Relaxed surfaces of Be3Cu29Ge4 (C2/m)

Miller indices refer to the conventional cell with roughly a = 10.8 Å, b = 3.6 Å, c = 21.3 Å, beta = 90.1°. A slab's termination, or an adsorbate's site, needn't be the most stable one. Unless it was free, the lattice is the bulk crystal's, which may come from another functional.

A (001) slab (Be3Cu29Ge4), relaxed in RPBE with the first 24 atoms held:
36
Lattice="3.7609 0 0 -1.8805 5.6093 0 0 0 33.5049" pbc="T T F"
Cu 1.88 0.021 10.77
Cu 0 1.881 10.827
Ge 1.88 3.758 10.796
Cu 0 0.017 12.611
Cu 1.88 1.876 12.648
Cu 0 3.741 12.681
Ge 1.88 0.006 14.498
Cu 0 1.883 14.482
Cu 1.88 3.732 14.513
Cu 0 0.007 16.347
Cu 1.88 1.881 16.322
Cu 0 3.723 16.327
Cu 0 1.87 18.125
Cu 1.88 3.742 18.122
Cu 0 5.607 18.144
Be 0 0 19.523
Be 1.88 1.878 19.52
Be 0 3.731 19.526
Cu 1.88 0.002 20.902
Cu 0 1.867 20.923
Cu 1.88 3.739 20.921
Cu 1.88 1.886 22.719
Cu 0 3.729 22.724
Cu 1.88 5.602 22.699
Ge 0 1.886 7.041
Cu 1.88 3.737 7.148
Cu 1.88 0.049 7.188
Cu 0 0.039 8.941
Cu 0 3.745 8.899
Cu 1.88 1.887 9
Cu 0 1.885 24.534
Cu 1.88 3.72 24.539
Ge 1.88 0.002 24.561
Cu 1.88 1.904 26.305
Cu 0 3.703 26.307
Cu 1.88 5.607 26.312

A (001) slab with Cl added as an adsorbate (Be6ClCu58Ge8), relaxed in RPBE with the first 60 atoms held:
73
Lattice="1.8805 5.6093 0 -7.5218 0 0 0 0 33.5049" pbc="T T F"
Ge -3.761 1.886 5.791
Ge 0 1.886 5.791
Cu -5.641 0.049 5.938
Cu -1.88 0.049 5.938
Cu -5.641 3.737 5.898
Cu -1.88 3.737 5.898
Cu -3.761 3.745 7.649
Cu 0 3.745 7.649
Cu -3.761 0.039 7.691
Cu 0 0.039 7.691
Cu -5.641 1.887 7.75
Cu -1.88 1.887 7.75
Cu -5.641 0.021 9.52
Cu -1.88 0.021 9.52
Ge -5.641 3.758 9.546
Ge -1.88 3.758 9.546
Cu -3.761 1.881 9.577
Cu 0 1.881 9.577
Cu -3.761 0.017 11.361
Cu 0 0.017 11.361
Cu -5.641 1.876 11.398
Cu -1.88 1.876 11.398
Cu -3.761 3.741 11.431
Cu 0 3.741 11.431
Ge -5.641 0.006 13.248
Ge -1.88 0.006 13.248
Cu -3.761 1.883 13.232
Cu 0 1.883 13.232
Cu -5.641 3.732 13.263
Cu -1.88 3.732 13.263
Cu -3.761 0.007 15.097
Cu 0 0.007 15.097
Cu -5.641 1.881 15.072
Cu -1.88 1.881 15.072
Cu -3.761 3.723 15.077
Cu 0 3.723 15.077
Cu -3.761 1.87 16.875
Cu 0 1.87 16.875
Cu -5.641 3.742 16.872
Cu -1.88 3.742 16.872
Cu -3.761 5.607 16.894
Cu 0 5.607 16.894
Be -3.761 0 18.273
Be 0 0 18.273
Be -5.641 1.878 18.27
Be -1.88 1.878 18.27
Be -3.761 3.731 18.276
Be 0 3.731 18.276
Cu -5.641 0.002 19.652
Cu -1.88 0.002 19.652
Cu -3.761 1.867 19.673
Cu 0 1.867 19.673
Cu -5.641 3.739 19.671
Cu -1.88 3.739 19.671
Cu -5.641 5.602 21.449
Cu -1.88 5.602 21.449
Cu -5.641 1.886 21.469
Cu -1.88 1.886 21.469
Cu -3.761 3.729 21.474
Cu 0 3.729 21.474
Ge -5.659 0.003 23.297
Ge -1.826 0.016 23.323
Cu -3.83 1.88 23.296
Cu 0.031 1.863 23.296
Cu -1.873 3.709 23.262
Cu -5.649 3.727 23.354
Cu -1.932 1.907 25.014
Cu -3.71 3.728 25.025
Cu -0.067 3.713 25.034
Cu -1.857 5.602 25.025
Cu -5.594 1.98 25.223
Cu 1.806 5.544 25.235
Cl -6.591 0.939 27.056

A (001) slab with Cl added as an adsorbate (Be6ClCu58Ge8), relaxed in RPBE with the first 60 atoms held:
73
Lattice="1.8805 5.6093 0 -7.5218 0 0 0 0 33.5049" pbc="T T F"
Ge -3.761 1.886 5.791
Ge 0 1.886 5.791
Cu -5.641 0.049 5.938
Cu -1.88 0.049 5.938
Cu -5.641 3.737 5.898
Cu -1.88 3.737 5.898
Cu -3.761 3.745 7.649
Cu 0 3.745 7.649
Cu -3.761 0.039 7.691
Cu 0 0.039 7.691
Cu -5.641 1.887 7.75
Cu -1.88 1.887 7.75
Cu -5.641 0.021 9.52
Cu -1.88 0.021 9.52
Ge -5.641 3.758 9.546
Ge -1.88 3.758 9.546
Cu -3.761 1.881 9.577
Cu 0 1.881 9.577
Cu -3.761 0.017 11.361
Cu 0 0.017 11.361
Cu -5.641 1.876 11.398
Cu -1.88 1.876 11.398
Cu -3.761 3.741 11.431
Cu 0 3.741 11.431
Ge -5.641 0.006 13.248
Ge -1.88 0.006 13.248
Cu -3.761 1.883 13.232
Cu 0 1.883 13.232
Cu -5.641 3.732 13.263
Cu -1.88 3.732 13.263
Cu -3.761 0.007 15.097
Cu 0 0.007 15.097
Cu -5.641 1.881 15.072
Cu -1.88 1.881 15.072
Cu -3.761 3.723 15.077
Cu 0 3.723 15.077
Cu -3.761 1.87 16.875
Cu 0 1.87 16.875
Cu -5.641 3.742 16.872
Cu -1.88 3.742 16.872
Cu -3.761 5.607 16.894
Cu 0 5.607 16.894
Be -3.761 0 18.273
Be 0 0 18.273
Be -5.641 1.878 18.27
Be -1.88 1.878 18.27
Be -3.761 3.731 18.276
Be 0 3.731 18.276
Cu -5.641 0.002 19.652
Cu -1.88 0.002 19.652
Cu -3.761 1.867 19.673
Cu 0 1.867 19.673
Cu -5.641 3.739 19.671
Cu -1.88 3.739 19.671
Cu -5.641 5.602 21.449
Cu -1.88 5.602 21.449
Cu -5.641 1.886 21.469
Cu -1.88 1.886 21.469
Cu -3.761 3.729 21.474
Cu 0 3.729 21.474
Ge -5.624 0 23.303
Cu -3.757 1.883 23.348
Cu -0.006 1.895 23.261
Cu -5.578 3.726 23.3
Cu -1.91 3.74 23.303
Ge -0.054 5.596 23.324
Cu -0.025 0.006 25.029
Cu -5.689 1.889 25.029
Cu -1.821 1.893 25.033
Cu 0.045 3.699 25.018
Cu -3.691 0.048 25.224
Cu -3.806 3.648 25.213
Cl -2.835 4.702 27.062

A (001) slab with Cl added as an adsorbate (Be6ClCu58Ge8), relaxed in RPBE with the first 60 atoms held:
73
Lattice="1.8805 5.6093 0 -7.5218 0 0 0 0 33.5049" pbc="T T F"
Ge -3.761 1.886 5.791
Ge 0 1.886 5.791
Cu -5.641 0.049 5.938
Cu -1.88 0.049 5.938
Cu -5.641 3.737 5.898
Cu -1.88 3.737 5.898
Cu -3.761 3.745 7.649
Cu 0 3.745 7.649
Cu -3.761 0.039 7.691
Cu 0 0.039 7.691
Cu -5.641 1.887 7.75
Cu -1.88 1.887 7.75
Cu -5.641 0.021 9.52
Cu -1.88 0.021 9.52
Ge -5.641 3.758 9.546
Ge -1.88 3.758 9.546
Cu -3.761 1.881 9.577
Cu 0 1.881 9.577
Cu -3.761 0.017 11.361
Cu 0 0.017 11.361
Cu -5.641 1.876 11.398
Cu -1.88 1.876 11.398
Cu -3.761 3.741 11.431
Cu 0 3.741 11.431
Ge -5.641 0.006 13.248
Ge -1.88 0.006 13.248
Cu -3.761 1.883 13.232
Cu 0 1.883 13.232
Cu -5.641 3.732 13.263
Cu -1.88 3.732 13.263
Cu -3.761 0.007 15.097
Cu 0 0.007 15.097
Cu -5.641 1.881 15.072
Cu -1.88 1.881 15.072
Cu -3.761 3.723 15.077
Cu 0 3.723 15.077
Cu -3.761 1.87 16.875
Cu 0 1.87 16.875
Cu -5.641 3.742 16.872
Cu -1.88 3.742 16.872
Cu -3.761 5.607 16.894
Cu 0 5.607 16.894
Be -3.761 0 18.273
Be 0 0 18.273
Be -5.641 1.878 18.27
Be -1.88 1.878 18.27
Be -3.761 3.731 18.276
Be 0 3.731 18.276
Cu -5.641 0.002 19.652
Cu -1.88 0.002 19.652
Cu -3.761 1.867 19.673
Cu 0 1.867 19.673
Cu -5.641 3.739 19.671
Cu -1.88 3.739 19.671
Cu -5.641 5.602 21.449
Cu -1.88 5.602 21.449
Cu -5.641 1.886 21.469
Cu -1.88 1.886 21.469
Cu -3.761 3.729 21.474
Cu 0 3.729 21.474
Ge -5.642 0.004 23.238
Cu -3.787 1.878 23.315
Cu 0.023 1.874 23.3
Cu -5.632 3.72 23.336
Cu -1.889 3.738 23.296
Ge -1.877 0.015 23.374
Cu -1.872 1.921 25.04
Cu -0.024 3.715 25.049
Cu -3.748 0.006 25.144
Cu -5.651 1.954 25.147
Cu -3.737 3.702 25.075
Cu 1.865 5.599 25.152
Cl -5.67 0.221 26.879

A (001) slab with Cl added as an adsorbate (Be6ClCu58Ge8), relaxed in RPBE with the first 60 atoms held:
73
Lattice="1.8805 5.6093 0 -7.5218 0 0 0 0 33.5049" pbc="T T F"
Ge -3.761 1.886 5.791
Ge 0 1.886 5.791
Cu -5.641 0.049 5.938
Cu -1.88 0.049 5.938
Cu -5.641 3.737 5.898
Cu -1.88 3.737 5.898
Cu -3.761 3.745 7.649
Cu 0 3.745 7.649
Cu -3.761 0.039 7.691
Cu 0 0.039 7.691
Cu -5.641 1.887 7.75
Cu -1.88 1.887 7.75
Cu -5.641 0.021 9.52
Cu -1.88 0.021 9.52
Ge -5.641 3.758 9.546
Ge -1.88 3.758 9.546
Cu -3.761 1.881 9.577
Cu 0 1.881 9.577
Cu -3.761 0.017 11.361
Cu 0 0.017 11.361
Cu -5.641 1.876 11.398
Cu -1.88 1.876 11.398
Cu -3.761 3.741 11.431
Cu 0 3.741 11.431
Ge -5.641 0.006 13.248
Ge -1.88 0.006 13.248
Cu -3.761 1.883 13.232
Cu 0 1.883 13.232
Cu -5.641 3.732 13.263
Cu -1.88 3.732 13.263
Cu -3.761 0.007 15.097
Cu 0 0.007 15.097
Cu -5.641 1.881 15.072
Cu -1.88 1.881 15.072
Cu -3.761 3.723 15.077
Cu 0 3.723 15.077
Cu -3.761 1.87 16.875
Cu 0 1.87 16.875
Cu -5.641 3.742 16.872
Cu -1.88 3.742 16.872
Cu -3.761 5.607 16.894
Cu 0 5.607 16.894
Be -3.761 0 18.273
Be 0 0 18.273
Be -5.641 1.878 18.27
Be -1.88 1.878 18.27
Be -3.761 3.731 18.276
Be 0 3.731 18.276
Cu -5.641 0.002 19.652
Cu -1.88 0.002 19.652
Cu -3.761 1.867 19.673
Cu 0 1.867 19.673
Cu -5.641 3.739 19.671
Cu -1.88 3.739 19.671
Cu -5.641 5.602 21.449
Cu -1.88 5.602 21.449
Cu -5.641 1.886 21.469
Cu -1.88 1.886 21.469
Cu -3.761 3.729 21.474
Cu 0 3.729 21.474
Ge -5.682 0.007 23.324
Ge -1.874 0.015 23.299
Cu -3.716 1.881 23.297
Cu -0.013 1.859 23.291
Cu -5.645 3.746 23.305
Cu -1.872 3.688 23.31
Cu -5.592 1.925 25.021
Cu 0.007 3.723 25.012
Cu -1.914 5.584 25.032
Cu -3.756 3.711 25.052
Cu -1.918 1.935 25.199
Cu -5.563 5.573 25.223
Cl -0.914 0.943 27.062

A (001) slab with OH added as an adsorbate (Be6Cu58Ge8HO), relaxed in RPBE with the first 60 atoms held:
74
Lattice="1.8805 5.6093 0 -7.5218 0 0 0 0 33.5049" pbc="T T F"
Cu -5.641 1.904 5.95
Cu -1.88 1.904 5.95
Cu -3.761 3.703 5.948
Cu 0 3.703 5.948
Cu -5.641 5.607 5.943
Cu -1.88 5.607 5.943
Ge -5.641 0.002 7.694
Ge -1.88 0.002 7.694
Cu -3.761 1.885 7.721
Cu 0 1.885 7.721
Cu -5.641 3.72 7.716
Cu -1.88 3.72 7.716
Cu -5.641 1.886 9.536
Cu -1.88 1.886 9.536
Cu -3.761 3.729 9.531
Cu 0 3.729 9.531
Cu -5.641 5.602 9.556
Cu -1.88 5.602 9.556
Cu -3.761 1.867 11.332
Cu 0 1.867 11.332
Cu -5.641 3.739 11.334
Cu -1.88 3.739 11.334
Cu -5.641 0.002 11.353
Cu -1.88 0.002 11.353
Be -3.761 0 12.732
Be 0 0 12.732
Be -5.641 1.878 12.735
Be -1.88 1.878 12.735
Be -3.761 3.731 12.729
Be 0 3.731 12.729
Cu -3.761 1.87 14.13
Cu 0 1.87 14.13
Cu -5.641 3.742 14.132
Cu -1.88 3.742 14.132
Cu -3.761 5.607 14.111
Cu 0 5.607 14.111
Cu -3.761 0.007 15.908
Cu 0 0.007 15.908
Cu -5.641 1.881 15.933
Cu -1.88 1.881 15.933
Cu -3.761 3.723 15.928
Cu 0 3.723 15.928
Cu -5.641 3.732 17.742
Cu -1.88 3.732 17.742
Ge -5.641 0.006 17.757
Ge -1.88 0.006 17.757
Cu -3.761 1.883 17.773
Cu 0 1.883 17.773
Cu -3.761 0.017 19.644
Cu 0 0.017 19.644
Cu -5.641 1.876 19.607
Cu -1.88 1.876 19.607
Cu -3.761 3.741 19.574
Cu 0 3.741 19.574
Cu -3.761 1.881 21.428
Cu 0 1.881 21.428
Cu -5.641 0.021 21.485
Cu -1.88 0.021 21.485
Ge -5.641 3.758 21.459
Ge -1.88 3.758 21.459
Cu -1.88 1.887 23.218
Cu -7.495 0.033 23.325
Cu -3.808 0.01 23.299
Cu -5.642 1.867 23.346
Cu 0.055 3.751 23.337
Cu -3.807 3.74 23.384
Cu -1.916 0.052 25.02
Cu -1.837 3.723 25.058
Cu -5.57 0.059 25.238
Ge -3.725 1.853 25.15
Ge -0.039 1.882 25.152
Cu -5.76 3.674 25.306
O -4.631 4.609 26.662
H -5.16 5.2 27.224

A (001) slab with OH added as an adsorbate (Be6Cu58Ge8HO), relaxed in RPBE with the first 60 atoms held:
74
Lattice="1.8805 5.6093 0 -7.5218 0 0 0 0 33.5049" pbc="T T F"
Ge -3.761 1.886 5.791
Ge 0 1.886 5.791
Cu -5.641 0.049 5.938
Cu -1.88 0.049 5.938
Cu -5.641 3.737 5.898
Cu -1.88 3.737 5.898
Cu -3.761 3.745 7.649
Cu 0 3.745 7.649
Cu -3.761 0.039 7.691
Cu 0 0.039 7.691
Cu -5.641 1.887 7.75
Cu -1.88 1.887 7.75
Cu -5.641 0.021 9.52
Cu -1.88 0.021 9.52
Ge -5.641 3.758 9.546
Ge -1.88 3.758 9.546
Cu -3.761 1.881 9.577
Cu 0 1.881 9.577
Cu -3.761 0.017 11.361
Cu 0 0.017 11.361
Cu -5.641 1.876 11.398
Cu -1.88 1.876 11.398
Cu -3.761 3.741 11.431
Cu 0 3.741 11.431
Ge -5.641 0.006 13.248
Ge -1.88 0.006 13.248
Cu -3.761 1.883 13.232
Cu 0 1.883 13.232
Cu -5.641 3.732 13.263
Cu -1.88 3.732 13.263
Cu -3.761 0.007 15.097
Cu 0 0.007 15.097
Cu -5.641 1.881 15.072
Cu -1.88 1.881 15.072
Cu -3.761 3.723 15.077
Cu 0 3.723 15.077
Cu -3.761 1.87 16.875
Cu 0 1.87 16.875
Cu -5.641 3.742 16.872
Cu -1.88 3.742 16.872
Cu -3.761 5.607 16.894
Cu 0 5.607 16.894
Be -3.761 0 18.273
Be 0 0 18.273
Be -5.641 1.878 18.27
Be -1.88 1.878 18.27
Be -3.761 3.731 18.276
Be 0 3.731 18.276
Cu -5.641 0.002 19.652
Cu -1.88 0.002 19.652
Cu -3.761 1.867 19.673
Cu 0 1.867 19.673
Cu -5.641 3.739 19.671
Cu -1.88 3.739 19.671
Cu -5.641 5.602 21.449
Cu -1.88 5.602 21.449
Cu -5.641 1.886 21.469
Cu -1.88 1.886 21.469
Cu -3.761 3.729 21.474
Cu 0 3.729 21.474
Ge -5.641 0.003 23.201
Cu -3.779 1.885 23.332
Cu 0.016 1.875 23.3
Cu -5.622 3.725 23.336
Cu -1.9 3.735 23.306
Ge -1.88 0.002 23.388
Cu -3.738 0.002 25.143
Cu -5.658 1.93 25.118
Cu -1.867 1.914 25.061
Cu -3.747 3.677 25.126
Cu -0.015 3.696 25.062
Cu 1.854 5.606 25.144
O -3.771 5.609 26.308
H -5.655 0 27.284

A (001) slab with OH added as an adsorbate (Be6Cu58Ge8HO), relaxed in RPBE with the first 60 atoms held:
74
Lattice="1.8805 5.6093 0 -7.5218 0 0 0 0 33.5049" pbc="T T F"
Cu -5.641 1.904 5.95
Cu -1.88 1.904 5.95
Cu -3.761 3.703 5.948
Cu 0 3.703 5.948
Cu -5.641 5.607 5.943
Cu -1.88 5.607 5.943
Ge -5.641 0.002 7.694
Ge -1.88 0.002 7.694
Cu -3.761 1.885 7.721
Cu 0 1.885 7.721
Cu -5.641 3.72 7.716
Cu -1.88 3.72 7.716
Cu -5.641 1.886 9.536
Cu -1.88 1.886 9.536
Cu -3.761 3.729 9.531
Cu 0 3.729 9.531
Cu -5.641 5.602 9.556
Cu -1.88 5.602 9.556
Cu -3.761 1.867 11.332
Cu 0 1.867 11.332
Cu -5.641 3.739 11.334
Cu -1.88 3.739 11.334
Cu -5.641 0.002 11.353
Cu -1.88 0.002 11.353
Be -3.761 0 12.732
Be 0 0 12.732
Be -5.641 1.878 12.735
Be -1.88 1.878 12.735
Be -3.761 3.731 12.729
Be 0 3.731 12.729
Cu -3.761 1.87 14.13
Cu 0 1.87 14.13
Cu -5.641 3.742 14.132
Cu -1.88 3.742 14.132
Cu -3.761 5.607 14.111
Cu 0 5.607 14.111
Cu -3.761 0.007 15.908
Cu 0 0.007 15.908
Cu -5.641 1.881 15.933
Cu -1.88 1.881 15.933
Cu -3.761 3.723 15.928
Cu 0 3.723 15.928
Cu -5.641 3.732 17.742
Cu -1.88 3.732 17.742
Ge -5.641 0.006 17.757
Ge -1.88 0.006 17.757
Cu -3.761 1.883 17.773
Cu 0 1.883 17.773
Cu -3.761 0.017 19.644
Cu 0 0.017 19.644
Cu -5.641 1.876 19.607
Cu -1.88 1.876 19.607
Cu -3.761 3.741 19.574
Cu 0 3.741 19.574
Cu -3.761 1.881 21.428
Cu 0 1.881 21.428
Cu -5.641 0.021 21.485
Cu -1.88 0.021 21.485
Ge -5.641 3.758 21.459
Ge -1.88 3.758 21.459
Cu -3.756 0.037 23.285
Cu -0.005 0.037 23.308
Cu -5.619 1.898 23.268
Cu -1.9 1.895 23.271
Cu -3.762 3.747 23.313
Cu 0.001 3.716 23.426
Cu -5.639 0.068 25.029
Cu -1.881 0.053 25.037
Cu -5.569 3.776 25.085
Cu -1.954 3.779 25.077
Ge -3.754 1.854 25.215
Ge -0.001 1.89 25.264
O -0.029 2.311 27.098
H -0.138 1.501 27.627
